Relaxed surfaces of SrMg2As2 (P-3m1)

Miller indices refer to the conventional cell with roughly a = 4.4 Å, c = 7.4 Å. A slab's termination, or an adsorbate's site, needn't be the most stable one. Unless it was free, the lattice is the bulk crystal's, which may come from another functional.

A (10-11) slab (10 As, 10 Mg and 5 Sr atoms), relaxed in r2SCAN+rVV10:
25
Lattice="4.4013 0 0 2.2006 8.3107 0 0 0 30.948" pbc="T T F"
Mg 2.201 1.856 8.017
As 4.401 0.551 8.413
Sr 4.401 6.528 8.708
As 2.201 4.278 8.923
Mg 4.401 3.029 9.753
Mg 4.401 0.13 11.069
As 4.401 7.126 11.82
Sr 2.201 4.814 12.089
As 4.401 2.51 12.359
Mg 2.201 1.211 13.094
Mg 4.401 6.673 14.466
As 2.201 5.377 15.226
Sr 4.401 3.066 15.474
As 2.201 0.756 15.722
Mg 2.201 7.771 16.482
Mg 2.201 4.922 17.854
As 4.401 3.623 18.589
Sr 2.201 1.319 18.859
As 2.201 7.317 19.128
Mg 4.401 6.002 19.879
Mg 4.401 3.104 21.195
As 2.201 1.855 22.025
Sr 2.201 7.915 22.24
As 4.401 5.582 22.535
Mg 2.201 4.276 22.931

A (0001) slab (4 As, 4 Mg and 2 Sr atoms), relaxed in r2SCAN+rVV10:
10
Lattice="4.4013 0 0 -2.2006 3.8116 0 0 0 28.2719" pbc="T T F"
Mg 2.201 1.271 7.848
As 0 2.541 8.443
Sr 0 0 10.449
As 2.201 1.271 12.38
Mg 0 2.541 13.186
Mg 2.201 1.271 15.086
As 0 2.541 15.892
Sr 0 0 17.823
As 2.201 1.271 19.829
Mg 0 2.541 20.424

A (20-21) slab (24 As, 24 Mg and 12 Sr atoms), relaxed in r2SCAN+rVV10:
60
Lattice="8.8026 0 0 2.2006 15.2541 0 0 0 26.4721" pbc="T T F"
Sr 2.208 14.832 7.819
Mg 4.376 10.457 8.113
Mg 8.827 10.461 8.086
As 4.355 12.982 8.485
As 8.848 12.99 8.454
As 6.605 9.295 8.729
As 2.195 9.231 8.785
Mg 6.61 12.088 9.428
Sr 4.409 7.105 9.541
Sr 8.791 7.126 9.565
Mg 2.189 11.92 9.589
Mg 2.25 2.453 9.927
Mg 6.549 2.444 9.951
As 2.202 4.99 10.266
As 6.598 4.982 10.279
As 8.807 1.254 10.47
As 4.392 1.275 10.643
Mg 8.808 3.979 11.333
Mg 4.393 3.959 11.404
Mg 6.604 9.514 11.394
Sr 4.432 14.252 11.365
Sr 8.77 14.253 11.351
Mg 2.197 9.465 11.467
As 2.191 12.08 12.243
As 6.609 12.096 12.169
As 4.415 8.361 12.416
As 8.787 8.396 12.477
Sr 2.203 6.196 13.235
Sr 6.6 6.2 13.237
Mg 4.411 10.971 13.178
Mg 8.791 10.995 13.212
Mg 4.391 1.426 13.294
Mg 8.815 1.402 13.26
As 8.818 4.001 13.995
As 4.387 4.036 14.056
As 6.612 0.317 14.229
As 2.194 0.301 14.303
Mg 6.605 2.932 15.005
Mg 2.199 2.883 15.078
Mg 4.409 8.437 15.069
Mg 8.798 8.417 15.139
Sr 2.233 13.398 15.121
Sr 6.571 13.399 15.107
As 4.411 11.122 15.829
As 8.798 11.143 16.002
As 2.205 7.415 16.193
As 6.6 7.407 16.206
Mg 6.552 9.944 16.545
Mg 2.254 9.953 16.521
Mg 6.613 0.477 16.883
Sr 4.393 5.292 16.931
Sr 8.814 5.271 16.907
Mg 2.193 0.309 17.044
As 2.197 3.102 17.743
As 6.607 3.166 17.688
As 2.155 14.661 18.018
As 6.648 14.669 17.987
Mg 4.427 1.94 18.359
Mg 8.778 1.936 18.386
Sr 8.795 12.819 18.653
